Relaxed point defects in ZnAlPS (R3m)

Each is one defect in a periodic cell, named by the atoms that it adds and removes. Nearby atoms may have rearranged, and its site needn't be the most stable one. Unless it was free, the lattice is the bulk crystal's, which may come from another functional.

Al in place of one S atom (Al13P12S11Zn12, charge -2, atomic moments summing to 0.4 μB), relaxed in r2SCAN:
48
Lattice="-7.6941 2.2211 -6.256 -1.9235 -7.7738 -6.256 -9.6176 1.1105 6.256" pbc="T T T"
P -9.675 -5.62 -10.101
Al -9.585 -3.367 -9.47
S -13.39 -3.367 -7.158
S -5.734 -3.342 -7.194
S -3.941 -6.717 -7.087
S -9.607 -3.384 -7.149
S -7.757 -0.109 -7.088
Zn -15.388 -4.523 -6.39
Zn -7.637 -4.441 -6.354
Zn -11.536 -4.479 -6.261
Zn -9.646 -1.192 -6.248
Zn -7.729 2.166 -6.199
P -15.349 -4.488 -3.969
P -3.823 -4.469 -3.956
P -7.608 -4.428 -4.041
P -17.302 -1.105 -3.969
P -13.453 -1.138 -3.972
P -11.52 -4.49 -3.941
P -9.629 -1.154 -3.91
P -5.752 -1.133 -3.949
P -11.554 2.181 -3.912
Al -15.384 -2.254 -3.254
Al -5.746 -5.574 -3.193
Al -9.495 -5.519 -3.191
Al -11.552 -2.278 -3.172
Al -3.834 -2.251 -3.177
Al -7.672 -2.245 -3.189
Al -13.488 1.078 -3.17
Al -5.755 1.104 -3.218
Al -13.452 -5.569 -3.131
Al -9.642 1.062 -3.113
S -3.854 -2.257 -0.869
S -11.601 -2.182 -0.881
S -7.65 -2.191 -0.898
S -13.433 0.99 -0.878
S -5.783 1.099 -0.896
S -9.655 1.057 -0.817
Al -9.681 -5.619 -0.742
Zn -9.665 -3.335 -0.134
Zn -13.458 -3.382 -0.036
Zn -5.795 -3.385 -0.04
Zn -15.398 -0.018 -0.027
Zn -11.568 -0.049 0.043
Zn -7.694 -0.026 -0.01
Zn -3.907 -0.029 0.005
P -7.694 -0.013 2.311
P -11.526 -0.025 2.37
Al -9.596 -1.143 3.124

Al in place of one Zn atom (Al13P12S12Zn11, charge +1), loosely relaxed in r2SCAN:
48
Lattice="-7.6941 2.2211 -6.256 -1.9235 -7.7738 -6.256 -9.6176 1.1105 6.256" pbc="T T T"
P -9.614 -5.551 -10.227
Al -9.619 -3.309 -9.43
S -3.801 -6.69 -7.105
S -13.474 -3.332 -7.127
S -9.615 -3.329 -7.129
S -5.769 -3.331 -7.118
S -7.703 0.057 -7.106
Zn -11.55 -4.446 -6.273
Zn -7.701 -4.444 -6.254
Zn -15.345 -4.477 -6.237
Zn -9.671 -1.124 -6.242
P -15.382 -4.443 -3.91
P -11.542 -4.44 -3.94
P -7.705 -4.447 -3.92
P -3.854 -4.444 -3.923
P -17.309 -1.105 -3.909
P -13.466 -1.111 -3.93
P -9.621 -1.114 -3.923
P -5.775 -1.115 -3.925
P -11.545 2.22 -3.928
Al -13.447 -5.56 -3.201
Al -9.629 -5.56 -3.201
Al -5.779 -5.554 -3.175
Al -15.378 -2.216 -3.169
Al -11.545 -2.22 -3.178
Al -7.698 -2.225 -3.176
Al -3.848 -2.221 -3.176
Al -13.465 1.107 -3.178
Al -9.631 1.103 -3.183
Al -5.752 1.098 -3.177
S -11.533 -2.227 -0.87
S -7.7 -2.228 -0.873
S -3.857 -2.223 -0.871
S -13.465 1.107 -0.87
S -9.613 1.113 -0.882
S -5.77 1.115 -0.876
S -9.655 -5.583 -0.842
Zn -13.457 -3.292 0.014
Zn -9.618 -3.296 0.018
Zn -5.789 -3.34 -0.003
Zn -15.359 -0.013 0.012
Zn -11.539 -0.004 -0.018
Zn -7.702 -0.009 -0.016
Zn -3.889 -0.029 0.008
P -11.548 -0.003 2.317
P -7.693 -0.003 2.317
Al -9.617 -1.091 3.054
Al -9.616 1.114 6.201

S in place of one P atom (Al24P23S25Zn24, charge +1), relaxed in r2SCAN:
96
Lattice="11.5411 6.6633 0 11.5411 -6.6633 0 -3.847 4.4422 -12.5119" pbc="T T T"
S 7.699 -2.219 -10.177
P 1.922 1.113 -10.189
P 5.765 1.092 -10.197
P 9.62 1.091 -10.196
P 13.471 1.116 -10.187
P 3.848 4.441 -10.187
P 7.696 4.441 -10.188
P 11.54 4.445 -10.185
P -0.014 4.454 -10.196
P 15.404 4.451 -10.196
P 5.786 7.783 -10.197
P 9.605 7.778 -10.196
Al 3.836 0.003 -9.42
Al 11.556 0.007 -9.421
Al 7.693 0.053 -9.413
Al -1.875 3.301 -9.414
Al 1.922 3.33 -9.432
Al 5.775 3.328 -9.432
Al 9.617 3.328 -9.43
Al 13.468 3.333 -9.431
Al 17.273 3.307 -9.415
Al 3.851 6.664 -9.432
Al 7.695 6.652 -9.42
Al 11.545 6.666 -9.428
S 9.598 -3.321 -7.137
S 3.835 0.006 -7.123
S 7.697 -0.024 -7.137
S 11.554 0 -7.125
S 15.396 -0.001 -7.133
S 1.917 3.333 -7.132
S 5.768 3.325 -7.132
S 9.622 3.322 -7.13
S 13.469 3.333 -7.131
S 17.33 3.344 -7.138
S 7.695 6.655 -7.123
S 11.532 6.667 -7.127
Zn 5.747 -1.096 -6.252
Zn 13.477 -1.116 -6.256
Zn -0.001 2.22 -6.26
Zn 3.837 2.229 -6.254
Zn 7.693 2.224 -6.265
Zn 11.548 2.22 -6.253
Zn 15.386 2.214 -6.266
Zn 5.769 5.545 -6.257
Zn 9.621 5.543 -6.255
Zn 13.45 5.553 -6.26
Zn 9.641 -1.104 -6.247
Zn 19.235 2.2 -6.245
P 11.539 -4.441 -3.931
P 5.771 -1.11 -3.929
P 9.62 -1.107 -3.925
P 13.467 -1.107 -3.928
P 17.312 -1.114 -3.929
P 3.841 2.221 -3.924
P 7.693 2.217 -3.936
P 11.544 2.226 -3.922
P 15.395 2.223 -3.937
P 19.239 2.218 -3.921
P 9.62 5.551 -3.926
P 13.462 5.556 -3.93
Al 7.696 -2.221 -3.182
Al 11.545 -2.219 -3.183
Al 15.388 -2.221 -3.179
Al 1.921 1.109 -3.183
Al 5.769 1.111 -3.183
Al 9.619 1.115 -3.18
Al 13.47 1.113 -3.183
Al 17.312 1.105 -3.182
Al 21.164 1.106 -3.183
Al 7.694 4.438 -3.185
Al 11.544 4.445 -3.181
Al 15.388 4.441 -3.187
S 7.687 -2.218 -0.876
S 11.534 -2.213 -0.876
S 15.383 -2.219 -0.872
S 1.93 1.112 -0.852
S 5.774 1.113 -0.876
S 9.614 1.114 -0.873
S 13.467 1.109 -0.874
S 17.306 1.111 -0.875
S 21.152 1.112 -0.855
S 7.681 4.438 -0.876
S 11.545 4.437 -0.852
S 15.395 4.439 -0.879
Zn 11.543 6.665 -0.141
Zn 9.607 -3.31 -0.021
Zn 13.456 -3.31 -0.02
Zn 3.872 -0.014 -0.019
Zn 7.691 0 -0.008
Zn 11.539 0.007 -0.01
Zn 15.385 -0.001 -0.006
Zn 19.21 -0.009 -0.022
Zn 5.758 3.329 -0.008
Zn 9.594 3.328 -0.022
Zn 13.491 3.317 -0.019
Zn 17.311 3.328 -0.009

Zn in place of one Al atom (Al23P24S24Zn25, charge -1), relaxed in r2SCAN:
96
Lattice="11.5411 6.6633 0 11.5411 -6.6633 0 -3.847 4.4422 -12.5119" pbc="T T T"
P 7.7 -2.219 -10.193
P 1.917 1.112 -10.181
P 5.777 1.106 -10.178
P 9.621 1.106 -10.194
P 13.473 1.118 -10.194
P -0.003 4.445 -10.194
P 3.847 4.448 -10.175
P 7.698 4.441 -10.194
P 11.539 4.444 -10.187
P 15.391 4.442 -10.195
P 5.771 7.781 -10.192
P 9.616 7.772 -10.193
Al 3.845 0.003 -9.439
Al 7.698 -0.001 -9.425
Al 11.551 0.003 -9.442
Al -1.921 3.329 -9.431
Al 1.922 3.333 -9.435
Al 5.772 3.329 -9.437
Al 9.619 3.326 -9.436
Al 13.468 3.337 -9.436
Al 17.317 3.336 -9.429
Al 3.852 6.665 -9.432
Al 7.692 6.66 -9.441
Al 11.541 6.665 -9.432
S 9.612 -3.331 -7.133
S 3.833 0.007 -7.139
S 7.695 -0.007 -7.129
S 11.555 0.006 -7.143
S 15.389 0.001 -7.127
S 1.918 3.329 -7.129
S 5.773 3.327 -7.131
S 9.617 3.33 -7.13
S 13.468 3.331 -7.131
S 17.314 3.334 -7.132
S 7.691 6.648 -7.141
S 11.535 6.663 -7.128
Zn 13.463 -1.113 -6.255
Zn -0.016 2.226 -6.252
Zn 3.842 2.221 -6.253
Zn 11.545 2.218 -6.255
Zn 15.398 2.222 -6.25
Zn 5.771 5.546 -6.253
Zn 9.613 5.551 -6.252
Zn 13.46 5.555 -6.254
Zn 5.754 -1.103 -6.235
Zn 9.631 -1.107 -6.237
Zn 7.696 2.207 -6.25
Zn 19.231 2.205 -6.235
P 11.534 -4.436 -3.924
P 5.766 -1.105 -3.931
P 9.631 -1.104 -3.934
P 13.476 -1.106 -3.926
P 17.312 -1.12 -3.925
P 3.84 2.229 -3.924
P 7.698 2.216 -3.923
P 11.553 2.229 -3.926
P 15.397 2.226 -3.923
P 19.236 2.211 -3.933
P 9.622 5.543 -3.924
P 13.458 5.559 -3.926
Zn 7.702 -2.221 -3.226
Al 11.529 -2.2 -3.193
Al 15.391 -2.221 -3.18
Al 1.916 1.116 -3.182
Al 5.764 1.088 -3.197
Al 9.631 1.088 -3.195
Al 13.477 1.115 -3.182
Al 17.339 1.114 -3.194
Al 21.136 1.114 -3.194
Al 7.697 4.434 -3.182
Al 11.546 4.443 -3.18
Al 15.407 4.463 -3.196
S 11.536 -2.224 -0.877
S 15.391 -2.221 -0.871
S 1.924 1.11 -0.871
S 5.776 1.11 -0.88
S 9.607 1.11 -0.878
S 13.459 1.104 -0.871
S 17.307 1.118 -0.877
S 21.157 1.117 -0.877
S 7.696 4.447 -0.872
S 11.544 4.439 -0.87
S 15.391 4.442 -0.879
S 7.694 -2.221 -0.841
Zn 5.808 -3.304 -0.01
Zn 9.579 -3.309 -0.007
Zn 13.451 -3.326 -0.017
Zn 3.856 -0.004 -0.018
Zn 7.686 -0.048 -0.006
Zn 11.523 -0.005 -0.02
Zn 15.395 0.004 -0.012
Zn 19.231 0.012 -0.019
Zn 23.068 0.006 -0.015
Zn 5.777 3.321 -0.017
Zn 9.617 3.322 -0.016
Zn 13.478 3.33 -0.016
